Relaxed surfaces of Ag7Au11In2 (R-3m)

Miller indices refer to the conventional cell with roughly a = 5.8 Å, c = 36.0 Å. A slab's termination, or an adsorbate's site, needn't be the most stable one. Unless it was free, the lattice is the bulk crystal's, which may come from another functional.

A (0001) slab (Ag7Au11In2), relaxed in RPBE:
20
Lattice="5.9749 0 0 -2.9874 5.1744 0 0 0 24.169" pbc="T T F"
Au 0 0 7.204
Au -1.485 2.592 7.176
Au 1.485 2.592 7.176
Au 0 5.165 7.176
Ag 0 1.726 9.649
In 2.987 1.725 9.6
Ag -1.493 4.312 9.649
Ag 1.493 4.312 9.649
Ag 0 0 12.085
Au 2.987 0 12.085
Au -1.494 2.587 12.085
Au 1.494 2.587 12.085
Ag 1.494 0.863 14.52
Ag 4.481 0.863 14.52
Ag 2.987 3.449 14.52
In 0 3.45 14.569
Au 0 0 16.965
Au 2.987 0.01 16.993
Au 1.502 2.582 16.993
Au 4.473 2.582 16.993

A (0001) slab with OH added as an adsorbate (Ag7Au11HIn2O), relaxed in RPBE with the first 12 atoms held:
22
Lattice="5.9749 0 0 -2.9874 5.1744 0 0 0 24.169" pbc="T T F"
Au -1.485 2.592 5.926
Au 1.485 2.592 5.926
Au 0 5.165 5.926
Au 0 0 5.954
Ag 0 1.726 8.399
In 2.987 1.725 8.35
Ag -1.493 4.312 8.399
Ag 1.493 4.312 8.399
Ag 0 0 10.835
Au 2.987 0 10.835
Au -1.494 2.587 10.835
Au 1.494 2.587 10.835
Ag 0.035 1.727 13.239
Ag 3.005 1.718 13.243
Ag 1.512 4.285 13.24
In -1.523 4.332 13.398
Au 4.587 0.804 15.571
Au 0.036 3.432 15.623
Au 1.577 0.814 15.761
Au 3.074 3.406 15.762
O 2.114 2.232 17.541
H 2.84 1.814 18.038

A (0001) slab with OH added as an adsorbate (Ag7Au11HIn2O), relaxed in RPBE with the first 12 atoms held:
22
Lattice="5.9749 0 0 -2.9874 5.1744 0 0 0 24.169" pbc="T T F"
Au -1.485 2.592 5.926
Au 1.485 2.592 5.926
Au 0 5.165 5.926
Au 0 0 5.954
Ag 0 1.726 8.399
In 2.987 1.725 8.35
Ag -1.493 4.312 8.399
Ag 1.493 4.312 8.399
Ag 0 0 10.835
Au 2.987 0 10.835
Au -1.494 2.587 10.835
Au 1.494 2.587 10.835
Ag 2.985 1.738 13.207
Ag 1.499 4.296 13.233
Ag 0.015 1.731 13.282
In -1.447 4.347 13.389
Au 4.39 0.809 15.565
Au 2.957 3.429 15.602
Au 1.445 0.812 15.769
Au -0.088 3.434 15.778
O 0.87 2.228 17.526
H 0.149 1.795 18.018

A (0001) slab with OH added as an adsorbate (Ag7Au11HIn2O), relaxed in RPBE with the first 12 atoms held:
22
Lattice="5.9749 0 0 -2.9874 5.1744 0 0 0 24.169" pbc="T T F"
Au -1.485 2.592 5.926
Au 1.485 2.592 5.926
Au 0 5.165 5.926
Au 0 0 5.954
Ag 0 1.726 8.399
In 2.987 1.725 8.35
Ag -1.493 4.312 8.399
Ag 1.493 4.312 8.399
Ag 0 0 10.835
Au 2.987 0 10.835
Au -1.494 2.587 10.835
Au 1.494 2.587 10.835
Ag 1.509 0.871 13.257
Ag 4.466 0.871 13.257
In 0 3.45 13.316
Ag 2.987 3.432 13.257
Au 0 0 15.597
Au 2.987 0.067 15.693
Au 1.552 2.554 15.693
Au 4.423 2.554 15.693
O 0 3.45 17.333
H 0 3.45 18.31

A (0001) slab (Ag7Au11In2), relaxed in RPBE with the first 12 atoms held:
20
Lattice="5.9749 0 0 -2.9874 5.1744 0 0 0 24.169" pbc="T T F"
Au -1.485 2.592 5.926
Au 1.485 2.592 5.926
Au 0 5.165 5.926
Au 0 0 5.954
Ag 0 1.726 8.399
In 2.987 1.725 8.35
Ag -1.493 4.312 8.399
Ag 1.493 4.312 8.399
Ag 0 0 10.835
Au 2.987 0 10.835
Au -1.494 2.587 10.835
Au 1.494 2.587 10.835
Ag 3.007 1.71 13.248
Ag 0.018 1.709 13.278
In -1.476 4.298 13.326
Ag 1.514 4.301 13.277
Au 4.493 0.847 15.715
Au 1.505 0.859 15.744
Au 2.991 3.428 15.744
Au 0.021 3.43 15.757
